Relaxed crystal structures

Li2Ag2Zn (R-3m), relaxed in r2SCAN+rVV10:
{"group": "R-3m", "cell": {"a": 4.381, "c": 13.661}, "sites": [["Li", "6c", 0, 0, 0.1986], ["Ag", "6c", 0, 0, 0.3963], ["Zn", "3a", 0, 0, 0]]}

LiPdAg3 (C2/c), relaxed in r2SCAN+rVV10:
{"group": "C2/c", "cell": {"a": 4.848, "b": 14.237, "c": 4.846, "beta": 108.91}, "sites": [["Li", "4e", 0, 0.1551, 0.25], ["Pd", "4e", 0, 0.3496, 0.25], ["Ag", "4e", 0, 0.551, 0.25], ["Ag", "4e", 0, 0.7491, 0.25], ["Ag", "4e", 0, 0.9469, 0.25]]}

Li2Ag5Cd5 (C2/m), relaxed in r2SCAN+rVV10:
{"group": "C2/m", "cell": {"a": 12.571, "b": 4.076, "c": 9.349, "beta": 116.91}, "sites": [["Li", "4i", 0.4172, 0, 0.7452], ["Ag", "2a", 0, 0, 0], ["Ag", "4i", 0.0829, 0, 0.7496], ["Ag", "4i", 0.1646, 0, 0.4941], ["Cd", "2d", 0, 0.5, 0.5], ["Cd", "4i", 0.2457, 0, 0.2559], ["Cd", "4i", 0.3419, 0, 0.0036]]}

Li2Ag5Cd5 (P3m1), relaxed in r2SCAN+rVV10:
{"group": "P3m1", "cell": {"a": 4.654, "c": 11.378}, "sites": [["Li", "1a", 0, 0, 0], ["Cd", "1b", "1/3", "2/3", 0.0852], ["Ag", "1c", "2/3", "1/3", 0.1684], ["Cd", "1a", 0, 0, 0.2524], ["Ag", "1b", "1/3", "2/3", 0.3355], ["Li", "1c", "2/3", "1/3", 0.4173], ["Ag", "1a", 0, 0, 0.4971], ["Cd", "1b", "1/3", "2/3", 0.5801], ["Ag", "1c", "2/3", "1/3", 0.6642], ["Cd", "1a", 0, 0, 0.7492], ["Ag", "1b", "1/3", "2/3", 0.8368], ["Cd", "1c", "2/3", "1/3", 0.919]]}

Li3BaAg (P21/m), relaxed in r2SCAN+rVV10:
{"group": "P2_1/m", "cell": {"a": 7.677, "b": 4.587, "c": 8.032, "beta": 105.41}, "sites": [["Li", "2e", 0.114, 0.25, 0.1358], ["Li", "2e", 0.6341, 0.25, 0.9658], ["Li", "2e", 0.637, 0.25, 0.6032], ["Ba", "2e", 0.1938, 0.25, 0.6849], ["Ag", "2e", 0.4692, 0.25, 0.2436]]}

LiAgGa2 (P4/mmm), relaxed in r2SCAN+rVV10:
{"group": "P4/mmm", "cell": {"a": 3.895, "c": 4.126}, "sites": [["Li", "1a", 0, 0, 0], ["Ag", "1c", 0.5, 0.5, 0], ["Ga", "2e", 0, 0.5, 0.5]]}

LiAg2Al (Fm-3m), relaxed in r2SCAN+rVV10:
{"group": "Fm-3m", "cell": {"a": 6.257}, "sites": [["Li", "4a", 0, 0, 0], ["Ag", "8c", 0.25, 0.25, 0.25], ["Al", "4b", 0.5, 0.5, 0.5]]}

Li3BaAg (P63/mmc), relaxed in r2SCAN+rVV10:
{"group": "P6_3/mmc", "cell": {"a": 10.259, "c": 8.548}, "sites": [["Ba", "6h", 0.474, 0.948, 0.25], ["Ag", "2a", 0, 0, 0], ["Ag", "4f", "1/3", "2/3", 0.5793], ["Li", "6h", 0.0929, 0.1858, 0.25], ["Li", "12k", 0.1627, 0.3254, 0.559]]}

LiAgGa2 (F-43m), relaxed in r2SCAN+rVV10:
{"group": "F-43m", "cell": {"a": 6.32}, "sites": [["Ga", "4a", 0, 0, 0], ["Ga", "4c", 0.25, 0.25, 0.25], ["Li", "4b", 0.5, 0.5, 0.5], ["Ag", "4d", 0.75, 0.75, 0.75]]}

LiAgGa2 (I-4m2), relaxed in r2SCAN+rVV10:
{"group": "I-4m2", "cell": {"a": 4.057, "c": 7.652}, "sites": [["Ga", "2a", 0, 0, 0], ["Ga", "2c", 0, 0.5, 0.25], ["Li", "2b", 0, 0, 0.5], ["Ag", "2d", 0, 0.5, 0.75]]}

LiPdAg3 (I4mm), relaxed in r2SCAN+rVV10:
{"group": "I4mm", "cell": {"a": 2.926, "c": 17.972}, "sites": [["Li", "2a", 0, 0, 0], ["Pd", "2a", 0, 0, 0.5788], ["Ag", "2a", 0, 0, 0.184], ["Ag", "2a", 0, 0, 0.7943], ["Ag", "2a", 0, 0, 0.4055]]}
